Relaxed point defects in Sr4TiN4 (P-1)

Each is one defect in a periodic cell, named by the atoms that it adds and removes. Nearby atoms may have rearranged, and its site needn't be the most stable one. Unless it was free, the lattice is the bulk crystal's, which may come from another functional.

One N vacancy (N23Sr24Ti6, charge +3), relaxed in r2SCAN:
53
Lattice="0.5076 -5.2831 8.8084 -8.8401 -5.7957 0.1328 1.1054 -6.4039 -8.814" pbc="T T T"
Sr -5.214 -10.624 -8.565
Sr -1.114 -7.366 -5.376
N -7.847 -11.736 -5.226
Sr -5.849 -10.348 -4.875
Sr -6.778 -13.487 -3.676
Sr -4.524 -7.545 -3.542
N -4.623 -12.038 -3.403
N -2.303 -6.291 -3.408
Sr -0.027 -4.743 -3.283
N -0.287 -8.772 -3.059
Sr -2.286 -10.731 -3.017
N -6.751 -8.771 -3.001
Ti -3.93 -13.376 -2.117
Ti -1.585 -7.594 -2.137
Ti -7.992 -7.549 -2.037
N -3.142 -8.693 -1.652
N -5.517 -14.38 -1.592
N -0.704 -2.822 -1.638
Sr 1.248 -10.515 -1.427
Sr -5.239 -10.442 -1.396
Sr -2.805 -4.651 -1.396
N -3.157 -12.209 -0.745
N -7.185 -6.402 -0.669
N -0.871 -6.434 -0.726
Sr -7.441 -13.266 -0.166
Sr -4.912 -7.427 -0.141
Sr 0.098 -4.265 0.301
Sr -2.276 -10.088 0.366
N -6.437 -11.062 0.813
N 0.062 -11.098 0.768
N -4.009 -5.186 0.841
Sr -4.61 -12.715 1.304
Sr -1.99 -7.098 1.468
Sr -8.394 -6.959 1.522
N -6.449 -14.685 1.8
N -4.123 -8.867 1.757
N -1.789 -2.996 1.776
Ti 0.784 -9.926 2.142
Ti -5.686 -9.918 2.239
Ti -3.175 -4.199 2.201
N -0.515 -8.733 3.024
N -6.942 -8.722 3.18
Sr -7.219 -12.74 3.47
N -4.965 -11.271 3.479
Sr -4.783 -6.965 3.453
N -2.532 -5.404 3.467
Sr -2.839 -9.851 3.829
Sr -0.412 -3.97 3.866
Sr -1.451 -7.19 5.022
N 0.613 -5.727 5.394
Sr -5.974 -9.953 5.509
N -3.804 -8.202 5.777
Sr -2.005 -6.864 8.587

One N vacancy (N23Sr24Ti6, charge -3), loosely relaxed in r2SCAN:
53
Lattice="0.5076 -5.2831 8.8084 -8.8401 -5.7957 0.1328 1.1054 -6.4039 -8.814" pbc="T T T"
Sr -5.218 -10.621 -8.45
N -3.461 -9.286 -5.677
Sr -1.245 -7.554 -5.459
N -7.873 -11.777 -5.19
Sr -5.789 -10.362 -4.895
Sr -6.805 -13.544 -3.694
Sr -4.42 -7.696 -3.732
N -4.715 -12.081 -3.334
Sr -2.422 -10.645 -3.313
Sr 0.044 -4.727 -3.257
N -0.264 -8.884 -3.137
N -6.699 -8.732 -2.936
Ti -3.983 -13.389 -2.093
Ti -1.389 -7.854 -1.963
Ti -7.99 -7.528 -2.005
N -3.129 -8.676 -1.689
N -0.734 -2.773 -1.67
N -5.545 -14.473 -1.569
Sr -5.172 -10.45 -1.364
Sr 1.181 -10.501 -1.382
Sr -2.814 -4.593 -1.368
N -0.771 -6.224 -1.071
N -3.245 -12.266 -0.679
N -7.266 -6.398 -0.577
Sr -4.94 -7.369 -0.224
Sr -7.383 -13.163 -0.091
Sr 0.187 -4.226 0.255
Sr -2.236 -10.13 0.399
N -6.346 -10.972 0.782
N -4.007 -5.183 0.771
N 0.002 -11.212 0.877
Sr -1.959 -6.959 1.42
Sr -4.435 -12.804 1.513
Sr -8.456 -6.981 1.577
N -1.702 -3.009 1.712
N -6.532 -14.695 1.82
N -4.07 -8.772 1.791
Ti 0.736 -9.98 2.217
Ti -5.667 -9.859 2.226
Ti -3.285 -4.072 2.203
N -6.955 -8.674 3.145
N -0.555 -8.876 3.211
Sr -4.828 -6.858 3.399
N -2.609 -5.384 3.446
Sr -7.202 -12.729 3.46
N -4.985 -11.188 3.472
Sr -0.392 -4.069 3.72
Sr -2.922 -9.728 3.853
Sr -1.422 -7.109 4.984
N -8.159 -11.512 5.545
Sr -5.925 -10.024 5.586
N -3.793 -8.098 5.755
Sr -2.057 -6.863 8.565

One N vacancy (N23Sr24Ti6, charge +1), loosely relaxed in r2SCAN:
53
Lattice="0.5076 -5.2831 8.8084 -8.8401 -5.7957 0.1328 1.1054 -6.4039 -8.814" pbc="T T T"
Sr -5.203 -10.617 -8.485
Sr -1.182 -7.43 -5.38
N -7.856 -11.755 -5.247
Sr -5.802 -10.361 -4.881
Sr -6.792 -13.5 -3.679
Sr -4.435 -7.628 -3.674
N -2.288 -6.276 -3.39
N -4.688 -12.07 -3.349
Sr -0.019 -4.731 -3.335
Sr -2.363 -10.659 -3.159
N -0.293 -8.781 -3.065
N -6.725 -8.75 -2.988
Ti -3.959 -13.385 -2.094
Ti -1.571 -7.589 -2.13
Ti -7.992 -7.545 -2.03
N -0.707 -2.824 -1.654
N -5.519 -14.438 -1.574
N -3.132 -8.674 -1.645
Sr 1.253 -10.513 -1.395
Sr -5.228 -10.446 -1.365
Sr -2.785 -4.653 -1.399
N -3.189 -12.214 -0.725
N -0.826 -6.445 -0.727
N -7.215 -6.405 -0.634
Sr -7.378 -13.244 -0.168
Sr -4.918 -7.417 -0.167
Sr -2.297 -10.092 0.333
Sr 0.095 -4.265 0.285
N 0.016 -11.096 0.767
N -6.436 -11.036 0.831
N -3.964 -5.225 0.786
Sr -4.552 -12.747 1.376
Sr -1.995 -7.084 1.455
Sr -8.433 -6.977 1.534
N -1.722 -3.016 1.739
N -6.51 -14.664 1.787
N -4.111 -8.846 1.762
Ti 0.768 -9.939 2.154
Ti -3.165 -4.186 2.156
Ti -5.687 -9.897 2.252
N -0.514 -8.745 3.082
N -6.948 -8.695 3.196
N -2.526 -5.409 3.45
Sr -7.212 -12.745 3.49
N -4.971 -11.23 3.496
Sr -4.788 -6.925 3.452
Sr -2.846 -9.83 3.842
Sr -0.416 -3.977 3.855
Sr -1.459 -7.161 5.034
N 0.626 -5.714 5.404
Sr -5.958 -9.962 5.534
N -3.806 -8.188 5.774
Sr -2.035 -6.872 8.597

One N vacancy (N23Sr24Ti6, charge +2, atomic moments summing to 0.3 μB), relaxed in r2SCAN:
53
Lattice="0.5076 -5.2831 8.8084 -8.8401 -5.7957 0.1328 1.1054 -6.4039 -8.814" pbc="T T T"
Sr -5.212 -10.627 -8.53
Sr -1.136 -7.376 -5.382
N -7.846 -11.743 -5.233
Sr -5.821 -10.365 -4.885
Sr -6.777 -13.493 -3.678
Sr -4.473 -7.601 -3.623
N -4.649 -12.052 -3.375
N -2.3 -6.285 -3.402
Sr -0.019 -4.74 -3.3
Sr -2.317 -10.718 -3.057
N -0.288 -8.766 -3.061
N -6.74 -8.758 -3.012
Ti -3.951 -13.383 -2.104
Ti -1.583 -7.591 -2.134
Ti -7.986 -7.548 -2.035
N -3.143 -8.688 -1.655
N -5.52 -14.415 -1.579
N -0.697 -2.825 -1.641
Sr 1.252 -10.515 -1.42
Sr -5.24 -10.438 -1.385
Sr -2.795 -4.644 -1.402
N -3.17 -12.214 -0.733
N -0.869 -6.441 -0.716
N -7.207 -6.404 -0.647
Sr -7.425 -13.258 -0.17
Sr -4.918 -7.417 -0.156
Sr 0.095 -4.27 0.302
Sr -2.281 -10.087 0.353
N -6.433 -11.054 0.815
N 0.049 -11.094 0.766
N -3.991 -5.191 0.824
Sr -4.588 -12.733 1.33
Sr -1.995 -7.089 1.48
Sr -8.409 -6.972 1.54
N -6.471 -14.678 1.786
N -4.118 -8.853 1.754
N -1.767 -2.996 1.759
Ti -5.684 -9.912 2.24
Ti 0.781 -9.929 2.151
Ti -3.18 -4.18 2.193
N -0.512 -8.736 3.054
N -6.945 -8.721 3.193
Sr -7.212 -12.74 3.474
N -4.954 -11.259 3.476
Sr -4.791 -6.949 3.451
N -2.539 -5.398 3.468
Sr -2.843 -9.835 3.836
Sr -0.419 -3.969 3.866
Sr -1.45 -7.181 5.029
N 0.616 -5.724 5.398
Sr -5.963 -9.965 5.518
N -3.81 -8.191 5.765
Sr -2.008 -6.858 8.58

One Sr vacancy (N24Sr23Ti6, charge -2), loosely relaxed in r2SCAN:
53
Lattice="0.5076 -5.2831 8.8084 -8.8401 -5.7957 0.1328 1.1054 -6.4039 -8.814" pbc="T T T"
N -3.339 -9.406 -5.555
Sr -1.346 -7.501 -5.435
N 0.923 -5.966 -5.341
Sr -5.787 -10.404 -4.951
Sr -4.428 -7.706 -3.852
Sr -6.841 -13.479 -3.586
N -2.395 -6.263 -3.371
N -4.695 -12.015 -3.329
Sr -2.376 -10.547 -3.32
Sr -0.066 -4.85 -3.32
N -0.39 -8.672 -3.223
N -6.726 -8.823 -3.046
Ti -3.944 -13.366 -2.142
Ti -8.03 -7.655 -2.08
Ti -1.605 -7.576 -2.14
N -0.797 -2.936 -1.83
N -5.481 -14.42 -1.559
N -3.137 -8.683 -1.591
Sr -2.878 -4.571 -1.464
Sr -5.229 -10.397 -1.288
Sr -7.171 -16.363 -0.901
N -0.778 -6.434 -0.772
N -3.135 -12.414 -0.686
N -7.39 -6.769 -0.52
Sr -4.982 -7.201 -0.157
Sr -7.247 -13.129 -0.071
Sr 0.037 -4.19 0.223
Sr -2.425 -10.24 0.37
N -4.054 -4.998 0.741
Sr -4.186 -14.474 0.828
N -0.031 -11.075 0.788
N -6.573 -10.896 0.872
Sr -2.01 -7.081 1.393
N -6.602 -14.734 1.747
N -4.172 -8.77 1.737
Sr -8.373 -7.007 1.747
N -1.652 -2.934 1.73
Ti 0.695 -9.945 2.188
Ti -3.183 -4.083 2.211
Ti -5.713 -9.868 2.279
N -0.597 -8.725 3.05
N -6.929 -8.627 3.322
Sr -7.053 -12.725 3.399
Sr -4.803 -6.883 3.443
N -2.462 -5.443 3.391
N -5.036 -11.115 3.598
Sr -2.886 -9.812 3.828
Sr -0.395 -3.984 3.885
Sr -1.44 -7.138 4.957
N -8.149 -11.502 5.562
Sr -5.931 -9.94 5.582
N -3.823 -8.153 5.64
Sr -1.861 -6.794 8.513

One Ti vacancy (N24Sr24Ti5, charge -3, atomic moments summing to 0.7 μB), relaxed in r2SCAN:
53
Lattice="0.5076 -5.2831 8.8084 -8.8401 -5.7957 0.1328 1.1054 -6.4039 -8.814" pbc="T T T"
Sr -5.254 -10.629 -8.486
N -3.422 -9.258 -5.586
N 0.922 -5.968 -5.379
Sr -1.203 -7.676 -5.043
Sr -5.738 -10.354 -4.894
Sr -6.761 -13.592 -3.774
Sr -4.359 -7.66 -3.631
N -2.404 -5.997 -3.463
N -4.697 -12.129 -3.4
N 0.02 -9.197 -3.356
Sr -2.35 -10.467 -3.256
Sr -0.042 -4.754 -3.301
N -6.847 -8.792 -3.069
Ti -3.96 -13.405 -2.137
Ti -8.011 -7.558 -2.064
N -3.64 -8.896 -1.66
N -0.755 -2.773 -1.674
N -5.508 -14.498 -1.626
Sr 1.233 -10.479 -1.571
Sr -5.342 -10.543 -1.464
Sr -2.594 -4.863 -1.194
N -3.191 -12.31 -0.693
N -7.243 -6.426 -0.641
N -0.637 -6.09 -0.292
Sr -7.435 -13.199 -0.13
Sr -4.997 -7.487 -0.086
Sr -2.358 -9.98 0.148
Sr 0.294 -4.045 0.354
N 0.022 -10.953 0.68
N -6.297 -11.052 0.852
N -4.096 -5.216 0.867
Sr -4.411 -12.818 1.51
Sr -1.942 -6.986 1.542
Sr -8.546 -6.889 1.549
N -1.746 -2.961 1.722
N -6.495 -14.667 1.819
N -4.008 -8.864 1.796
Ti -5.614 -9.915 2.248
Ti 0.74 -9.909 2.169
Ti -3.288 -4.054 2.241
N -6.936 -8.654 3.018
N -0.478 -8.669 3.111
Sr -4.756 -6.882 3.419
Sr -7.169 -12.778 3.492
N -4.967 -11.211 3.531
N -2.577 -5.387 3.46
Sr -0.344 -4.164 3.649
Sr -2.816 -9.802 3.806
Sr -1.514 -7.119 5.078
N -8.153 -11.57 5.471
Sr -5.881 -10.008 5.563
N -3.872 -8.141 5.634
Sr -2.028 -6.825 8.627

One interstitial N atom (N25Sr24Ti6, charge +1, atomic moments summing to 1.3 μB), loosely relaxed in r2SCAN:
55
Lattice="0.5076 -5.2831 8.8084 -8.8401 -5.7957 0.1328 1.1054 -6.4039 -8.814" pbc="T T T"
Sr -5.167 -10.603 -8.485
N -3.616 -8.877 -6.17
Sr -1.214 -7.471 -5.392
N -7.856 -11.788 -5.237
N -3.22 -9.527 -5.146
Sr -5.791 -10.383 -4.923
Sr -6.783 -13.513 -3.684
Sr -4.434 -7.653 -3.693
N -4.679 -12.106 -3.383
N -2.293 -6.307 -3.386
Sr -0.022 -4.771 -3.33
Sr -2.328 -10.699 -3.123
N -6.744 -8.772 -3.029
N -0.256 -8.797 -2.986
Ti -3.958 -13.404 -2.109
Ti -1.58 -7.612 -2.111
Ti -7.975 -7.568 -2.019
N -5.512 -14.439 -1.554
N -3.141 -8.69 -1.622
N -0.694 -2.835 -1.617
Sr 1.255 -10.553 -1.368
Sr -5.239 -10.442 -1.425
Sr -2.787 -4.69 -1.389
N -3.179 -12.222 -0.763
N -0.873 -6.465 -0.695
N -7.196 -6.409 -0.629
Sr -7.421 -13.267 -0.194
Sr -4.91 -7.433 -0.148
Sr -2.303 -10.125 0.339
Sr 0.081 -4.299 0.305
N -0.002 -11.161 0.788
N -6.446 -10.998 0.779
N -3.965 -5.244 0.866
Sr -4.622 -12.712 1.293
Sr -1.983 -7.143 1.505
Sr -8.424 -7.019 1.558
N -6.545 -14.715 1.749
N -4.108 -8.871 1.776
N -1.683 -3.067 1.779
Ti 0.75 -9.986 2.164
Ti -5.698 -9.909 2.248
Ti -3.131 -4.207 2.239
N -0.516 -8.806 3.12
N -6.94 -8.706 3.207
Sr -4.772 -6.966 3.449
N -2.432 -5.489 3.446
Sr -7.218 -12.783 3.493
N -5.013 -11.241 3.496
Sr -2.858 -9.869 3.855
Sr -0.381 -4.006 3.888
Sr -1.45 -7.202 5.068
N 0.639 -5.749 5.42
Sr -5.951 -9.998 5.558
N -3.806 -8.231 5.787
Sr -2.061 -6.918 8.633

One interstitial N atom (N25Sr24Ti6, charge +3), loosely relaxed in r2SCAN:
55
Lattice="0.5076 -5.2831 8.8084 -8.8401 -5.7957 0.1328 1.1054 -6.4039 -8.814" pbc="T T T"
Sr -5.183 -10.616 -8.447
N -3.408 -9.293 -5.711
Sr -1.272 -7.488 -5.443
N 0.941 -5.953 -5.447
Sr -5.744 -10.369 -4.96
Sr -4.343 -7.719 -3.737
Sr -6.875 -13.399 -3.631
N -4.701 -12.081 -3.379
N -2.277 -6.25 -3.394
Sr -0.02 -4.698 -3.387
Sr -2.43 -10.531 -3.309
N -0.303 -8.766 -3.13
N -6.701 -8.73 -3.011
Ti -3.984 -13.393 -2.132
Ti -1.529 -7.55 -2.147
Ti -7.945 -7.515 -2.095
N -0.685 -2.725 -1.695
N -5.537 -14.504 -1.644
N -3.089 -8.611 -1.608
Sr 1.201 -10.437 -1.539
Sr -5.194 -10.46 -1.379
Sr -2.749 -4.649 -1.378
N -0.737 -6.384 -0.777
N -3.291 -12.274 -0.697
N -7.175 -6.329 -0.75
Sr -7.309 -13.211 -0.152
Sr -4.933 -7.4 -0.186
Sr 0.151 -4.209 0.184
Sr -2.303 -10.081 0.3
N 0.004 -11.017 0.663
N -3.973 -5.236 0.787
N -6.391 -11.005 0.898
Sr -8.635 -6.826 1.283
Sr -1.948 -6.99 1.415
Sr -4.362 -12.925 1.521
N -1.663 -3.009 1.638
N -6.51 -14.652 1.765
N -4.101 -8.839 1.786
Ti 0.743 -9.904 2.103
Ti -5.539 -9.98 2.241
Ti -3.237 -4.07 2.169
N -7.066 -8.242 2.791
N -0.492 -8.71 3.062
Sr -7.18 -12.755 3.435
Sr -4.656 -6.788 3.428
N -4.867 -11.25 3.474
N -2.504 -5.357 3.456
N -6.741 -8.933 3.765
Sr -0.485 -3.972 3.81
Sr -2.773 -9.786 3.875
Sr -1.45 -7.11 5.008
N -8.152 -11.476 5.434
Sr -5.778 -10.126 5.749
N -3.791 -8.153 5.747
Sr -2.101 -6.857 8.522

One interstitial N atom (N25Sr24Ti6, charge -1), loosely relaxed in r2SCAN:
55
Lattice="0.5076 -5.2831 8.8084 -8.8401 -5.7957 0.1328 1.1054 -6.4039 -8.814" pbc="T T T"
Sr -5.263 -10.636 -8.469
N -3.466 -9.343 -5.63
Sr -1.311 -7.518 -5.413
N 0.833 -5.933 -5.427
Sr -5.816 -10.402 -4.942
Sr -6.786 -13.533 -3.802
Sr -4.407 -7.723 -3.71
N -4.715 -12.098 -3.351
Sr -2.45 -10.582 -3.354
N -2.3 -6.274 -3.367
Sr -0.062 -4.745 -3.361
N -0.323 -8.771 -3.152
N -6.747 -8.777 -2.999
Ti -4.005 -13.417 -2.077
Ti -1.573 -7.581 -2.13
Ti -8.02 -7.529 -2.101
N -0.719 -2.793 -1.672
N -5.568 -14.473 -1.579
Sr 1.183 -10.45 -1.565
N -3.137 -8.653 -1.607
Sr -5.226 -10.52 -1.336
Sr -2.795 -4.659 -1.321
N -7.244 -6.329 -0.774
N -3.288 -12.259 -0.67
N -0.807 -6.422 -0.737
Sr -7.363 -13.243 -0.15
Sr -5.071 -7.46 -0.105
Sr -2.37 -10.09 0.334
Sr 0.153 -4.164 0.266
N -0.041 -10.964 0.635
N -4.088 -5.281 0.813
N -6.44 -11.107 0.9
Sr -2.066 -7.028 1.427
Sr -8.613 -6.822 1.352
Sr -4.446 -12.916 1.508
N -1.823 -3.004 1.602
N -6.545 -14.668 1.805
N -4.111 -8.875 1.803
Ti 0.685 -9.898 2.131
Ti -3.316 -4.106 2.186
Ti -5.628 -9.971 2.284
N -7.216 -8.279 2.619
N -0.569 -8.682 3.066
Sr -7.203 -12.738 3.439
Sr -4.875 -6.942 3.401
N -2.534 -5.39 3.434
N -4.847 -11.324 3.477
N -6.674 -8.974 3.704
Sr -0.386 -3.953 3.681
Sr -2.862 -9.805 3.907
Sr -1.499 -7.12 4.986
N 0.583 -5.749 5.307
Sr -5.904 -10.081 5.612
N -3.758 -8.207 5.918
Sr -2.086 -6.837 8.474

One interstitial N atom (N25Sr24Ti6, charge -3), loosely relaxed in r2SCAN:
55
Lattice="0.5076 -5.2831 8.8084 -8.8401 -5.7957 0.1328 1.1054 -6.4039 -8.814" pbc="T T T"
Sr -5.29 -10.642 -8.465
N -3.53 -9.194 -5.676
Sr -1.309 -7.505 -5.414
N -7.839 -11.851 -5.238
Sr -5.779 -10.374 -4.915
Sr -4.454 -7.667 -3.757
Sr -6.859 -13.572 -3.658
N -4.735 -12.125 -3.359
N -2.388 -6.298 -3.421
Sr -2.406 -10.553 -3.282
Sr -0.06 -4.779 -3.304
N -0.364 -8.783 -3.069
N -6.746 -8.775 -2.889
Ti -1.609 -7.562 -2.162
Ti -3.973 -13.405 -2.105
Ti -8.025 -7.536 -1.976
N -0.78 -2.796 -1.729
N -5.521 -14.49 -1.58
N -3.169 -8.626 -1.585
Sr -5.165 -10.419 -1.491
Sr 1.187 -10.392 -1.416
Sr -2.785 -4.598 -1.395
N -0.821 -6.314 -0.939
N -3.188 -12.262 -0.722
N -7.272 -6.459 -0.517
Sr -4.94 -7.424 -0.11
Sr -7.522 -13.009 0.178
Sr -2.378 -10.059 0.359
Sr 0.22 -4.271 0.357
N -6.128 -10.859 0.635
N -0.051 -11.07 0.749
N -4.075 -5.135 0.752
Sr -4.476 -12.827 1.432
Sr -1.916 -6.848 1.446
Sr -8.486 -7.026 1.604
N -1.801 -2.938 1.693
N -6.545 -14.738 1.814
N -4.057 -8.775 1.863
N 0.1 -5.947 2.08
Ti 0.738 -10.023 2.209
Ti -5.627 -9.877 2.207
Ti -3.364 -4.015 2.206
N -6.926 -8.644 3.143
N -0.51 -9.018 3.286
Sr -4.812 -6.897 3.437
Sr -7.203 -12.836 3.544
N -4.961 -11.224 3.467
N -2.774 -5.303 3.498
Sr -0.385 -4.187 3.584
Sr -2.847 -9.802 3.882
Sr -1.391 -7.084 4.871
Sr -5.973 -9.965 5.493
N -8.185 -11.447 5.638
N -3.804 -8.173 5.739
Sr -1.997 -6.824 8.528

One interstitial N atom (N25Sr24Ti6, charge +2, atomic moments summing to 0.6 μB), loosely relaxed in r2SCAN:
55
Lattice="0.5076 -5.2831 8.8084 -8.8401 -5.7957 0.1328 1.1054 -6.4039 -8.814" pbc="T T T"
Sr -5.162 -10.619 -8.485
N -3.606 -8.896 -6.135
Sr -1.185 -7.448 -5.388
N -7.856 -11.782 -5.229
N -3.243 -9.546 -5.128
Sr -5.827 -10.393 -4.89
Sr -6.795 -13.524 -3.687
Sr -4.452 -7.645 -3.674
N -4.677 -12.103 -3.379
N -2.306 -6.308 -3.386
Sr -0.036 -4.765 -3.319
Sr -2.312 -10.714 -3.101
N -6.739 -8.779 -3.003
N -0.282 -8.793 -3.042
Ti -3.947 -13.405 -2.105
Ti -1.588 -7.609 -2.12
Ti -7.978 -7.563 -2.021
N -5.505 -14.428 -1.558
N -3.128 -8.693 -1.614
N -0.696 -2.823 -1.617
Sr 1.257 -10.56 -1.377
Sr -5.237 -10.446 -1.412
Sr -2.79 -4.689 -1.382
N -3.174 -12.215 -0.767
N -0.863 -6.464 -0.716
N -7.193 -6.397 -0.642
Sr -7.419 -13.265 -0.176
Sr -4.919 -7.442 -0.142
Sr 0.083 -4.291 0.304
Sr -2.299 -10.118 0.357
N 0.014 -11.147 0.78
N -6.446 -11.013 0.789
N -3.971 -5.256 0.866
Sr -4.619 -12.716 1.292
Sr -1.984 -7.139 1.494
Sr -8.411 -7.005 1.552
N -6.518 -14.721 1.762
N -4.117 -8.873 1.779
N -1.704 -3.058 1.775
Ti 0.759 -9.982 2.162
Ti -5.702 -9.912 2.247
Ti -3.139 -4.215 2.229
N -0.514 -8.798 3.102
N -6.943 -8.712 3.209
Sr -4.785 -6.963 3.429
Sr -7.205 -12.785 3.492
N -5.003 -11.248 3.488
N -2.449 -5.485 3.451
Sr -2.852 -9.87 3.851
Sr -0.383 -4.011 3.864
Sr -1.447 -7.205 5.053
N 0.638 -5.749 5.41
Sr -5.955 -10.002 5.542
N -3.796 -8.225 5.8
Sr -2.041 -6.904 8.618

One interstitial N atom (N25Sr24Ti6, charge -2, atomic moments summing to 0.7 μB), relaxed in r2SCAN:
55
Lattice="0.5076 -5.2831 8.8084 -8.8401 -5.7957 0.1328 1.1054 -6.4039 -8.814" pbc="T T T"
Sr -5.271 -10.634 -8.442
N -3.511 -9.238 -5.678
Sr -1.317 -7.505 -5.429
N -7.864 -11.828 -5.237
Sr -5.781 -10.392 -4.9
Sr -4.438 -7.675 -3.752
Sr -6.859 -13.533 -3.638
N -2.382 -6.294 -3.44
N -4.719 -12.105 -3.343
Sr -2.407 -10.556 -3.299
Sr -0.068 -4.778 -3.315
N -0.355 -8.786 -3.091
N -6.754 -8.775 -2.895
Ti -1.609 -7.566 -2.18
Ti -3.982 -13.395 -2.085
Ti -8.027 -7.53 -1.983
N -0.792 -2.779 -1.726
N -5.536 -14.47 -1.557
N -3.166 -8.634 -1.6
Sr -5.193 -10.432 -1.43
Sr 1.193 -10.424 -1.422
Sr -2.803 -4.611 -1.406
N -0.839 -6.323 -0.943
N -3.22 -12.245 -0.692
N -7.279 -6.442 -0.531
Sr -4.94 -7.405 -0.134
Sr -7.507 -13.071 0.084
Sr 0.186 -4.218 0.247
Sr -2.341 -10.055 0.348
N -6.249 -10.915 0.711
N -0.029 -11.074 0.751
N -4.047 -5.163 0.755
Sr -4.472 -12.833 1.461
Sr -1.888 -6.868 1.45
Sr -8.482 -7.002 1.606
N -1.776 -2.958 1.69
N -6.54 -14.719 1.822
N -4.091 -8.801 1.815
N 0.175 -5.928 1.989
Ti 0.738 -9.997 2.2
Ti -5.656 -9.877 2.241
Ti -3.333 -4.039 2.199
N -0.519 -8.941 3.245
N -6.922 -8.65 3.194
Sr -4.796 -6.904 3.445
N -4.972 -11.221 3.487
N -2.691 -5.336 3.482
Sr -7.167 -12.841 3.574
Sr -0.371 -4.135 3.623
Sr -2.853 -9.803 3.865
Sr -1.431 -7.095 4.947
Sr -5.967 -9.961 5.514
N -8.186 -11.464 5.611
N -3.816 -8.171 5.761
Sr -2.028 -6.831 8.548

One interstitial Sr atom (N24Sr25Ti6, charge +2), loosely relaxed in r2SCAN:
55
Lattice="0.5076 -5.2831 8.8084 -8.8401 -5.7957 0.1328 1.1054 -6.4039 -8.814" pbc="T T T"
Sr -5.2 -10.506 -8.569
N -3.403 -9.318 -5.639
N -7.809 -11.842 -5.413
Sr -1.272 -7.575 -5.394
Sr -5.712 -10.364 -4.914
Sr -6.766 -13.512 -3.767
Sr -4.309 -7.722 -3.8
N -4.613 -12.133 -3.398
N -2.242 -6.264 -3.354
Sr 0.073 -4.761 -3.38
Sr -2.375 -10.577 -3.31
N -0.235 -8.762 -3.165
N -6.615 -8.723 -2.948
Ti -1.472 -7.604 -2.144
Ti -4.02 -13.371 -2.003
Ti -7.872 -7.534 -1.983
N -5.575 -14.48 -1.652
N -2.98 -8.741 -1.692
N -0.595 -2.784 -1.629
Sr 1.162 -10.4 -1.542
Sr -5.213 -10.467 -1.297
Sr -2.645 -4.64 -1.294
N -0.772 -6.463 -0.71
N -3.381 -12.246 -0.579
Sr -4.649 -7.328 -0.581
N -7.126 -6.509 -0.461
Sr -7.31 -13.222 -0.136
Sr 0.185 -4.261 0.285
Sr -2.375 -10.089 0.361
N -0.058 -10.98 0.657
N -4.079 -5.264 0.824
N -6.401 -11.082 0.925
Sr -0.167 -1.161 1.082
Sr -1.989 -7.017 1.457
Sr -4.446 -12.851 1.582
N -4.246 -8.632 1.627
N -1.787 -3.073 1.602
N -6.484 -14.658 1.795
Sr -6.174 -6.771 1.851
Ti 0.79 -9.932 2.119
Ti -3.286 -4.138 2.219
Ti -5.614 -9.905 2.254
N -0.43 -8.755 3.173
N -6.865 -8.743 3.237
Sr -7.136 -12.738 3.473
N -4.792 -11.155 3.504
N -2.448 -5.421 3.477
Sr -0.375 -3.986 3.744
Sr -2.677 -9.876 3.922
Sr -4.259 -7.127 3.93
Sr -1.246 -7.124 5.09
Sr -5.905 -10.007 5.528
N -8.066 -11.483 5.561
N -3.629 -8.1 6.111
Sr -2.271 -6.935 8.426

One interstitial Ti atom (N24Sr24Ti7, charge +4), loosely relaxed in r2SCAN:
55
Lattice="0.5076 -5.2831 8.8084 -8.8401 -5.7957 0.1328 1.1054 -6.4039 -8.814" pbc="T T T"
Sr -5.411 -10.661 -8.432
N -3.424 -9.325 -5.601
N 0.859 -5.991 -5.485
Sr -1.359 -7.532 -5.374
Sr -5.706 -10.523 -5.031
Sr -4.381 -7.769 -3.91
Sr -6.756 -13.458 -3.808
Sr 0.103 -4.741 -3.414
N -2.403 -6.202 -3.255
N -4.692 -12.088 -3.247
Sr -2.447 -10.616 -3.186
N -0.234 -8.66 -3.19
N -6.687 -8.697 -3.064
Ti -1.517 -7.566 -2.151
Ti -7.832 -7.586 -1.985
Ti -4.049 -13.363 -1.927
N -3 -8.731 -1.725
N -0.578 -2.809 -1.698
N -5.59 -14.531 -1.596
Sr 1.061 -10.302 -1.596
Sr -2.53 -4.41 -1.336
Sr -5.267 -10.289 -1.214
Sr -4.318 -6.899 -0.986
N -0.965 -6.453 -0.628
N -3.371 -12.2 -0.534
Sr -1.094 -13.173 -0.311
N -6.864 -6.923 -0.276
Sr -7.412 -13.226 -0.131
Sr 0.137 -4.228 0.287
Sr -2.371 -10.029 0.361
N -0.024 -10.975 0.626
N -6.548 -11.149 1.015
N -4.49 -8.712 1.187
Ti -5.797 -7.311 1.306
Sr -0.025 -1.155 1.276
N -4.619 -5.695 1.449
Sr -4.504 -12.861 1.542
N -1.927 -3.169 1.542
Sr -2.029 -7.012 1.571
N -6.551 -14.659 1.821
Ti 0.695 -9.904 2.118
Ti -5.712 -9.934 2.173
Ti -3.414 -4.184 2.321
N -6.791 -8.274 2.741
N -0.577 -8.68 3.097
Sr -7.187 -12.77 3.491
N -4.851 -11.045 3.471
N -2.48 -5.327 3.581
Sr -0.453 -3.948 3.732
Sr -4.492 -6.927 3.878
Sr -2.755 -9.793 4.026
Sr -1.281 -7.051 5.105
Sr -5.843 -9.963 5.603
N -8.002 -11.411 5.656
N -3.681 -8.088 6.058
